Relaxed structures from a DFT study of MoAl5 (P6322)

They can include metastable forms and reference structures, such as a clean host or a free molecule. Learned potentials proposed many of the starting structures, and made any amorphous part.

A crystal (MoAl5), relaxed in rev-vdW-DF2:
{"group": "P6_322", "cell": {"a": 4.908, "c": 8.858}, "sites": [["Al", "2b", 0, 0, 0.25], ["Al", "2d", "1/3", "2/3", 0.75], ["Al", "6g", 0, 0.3384, 0.5], ["Mo", "2c", "1/3", "2/3", 0.25]]}

A crystal (MoAl5), relaxed in rev-vdW-DF2:
{"group": "R-3c", "cell": {"a": 4.947, "c": 26.212}, "sites": [["Al", "12c", 0, 0, 0.1693], ["Al", "18e", 0, 0.3465, 0.75], ["Mo", "6b", 0, 0, 0]]}

A crystal (50 Al and 10 Mo atoms), relaxed in rev-vdW-DF2:
60
Lattice="4.9322 0 0 -2.4661 4.2714 0 0 0 43.9132" pbc="T T T"
Al 3.239 0 0
Al 0.847 1.467 0
Al -1.619 2.805 0
Al 0 0 2.129
Mo 0 2.848 2.173
Al 2.466 1.424 2.266
Al -0.776 1.427 4.386
Al 1.619 2.886 4.386
Al -0.842 4.23 4.386
Mo 0 0 6.57
Al 2.466 1.424 6.59
Al 0 2.848 6.595
Al 0.788 1.424 8.792
Al -1.627 2.877 8.792
Al 0.839 4.242 8.792
Al 0 0 10.989
Al 2.466 1.424 10.986
Mo 0 2.848 11.018
Al -0.775 1.419 13.195
Al 1.625 2.891 13.195
Al -0.85 4.234 13.195
Al 2.466 1.424 15.313
Mo 0 0 15.42
Al 0 2.848 15.448
Al 3.313 0.049 17.582
Al 0.852 1.378 17.582
Al 3.233 2.845 17.582
Al 0 2.848 19.695
Al 0 0 19.838
Mo 2.466 1.424 19.777
Al 1.701 0 21.957
Al -0.85 1.473 21.957
Al 1.616 2.799 21.957
Al 0 0 24.075
Mo 0 2.848 24.136
Al 2.466 1.424 24.218
Al 0.767 1.427 26.331
Al -1.614 2.894 26.331
Al 0.847 4.223 26.331
Mo 0 0 28.494
Al 2.466 1.424 28.465
Al 0 2.848 28.6
Al 1.616 0.038 30.718
Al 4.091 1.381 30.718
Al 1.691 2.853 30.718
Al 0 0 32.925
Mo 2.466 1.424 32.895
Al 0 2.848 32.927
Al 3.305 0.03 35.122
Al 0.84 1.394 35.122
Al 3.254 2.847 35.122
Mo 0 0 37.343
Al 2.466 1.424 37.318
Al 0 2.848 37.323
Al 1.624 0.041 39.527
Al 4.085 1.386 39.527
Al 1.69 2.845 39.527
Al 0 2.848 41.647
Mo 2.466 1.424 41.74
Al 0 0 41.784
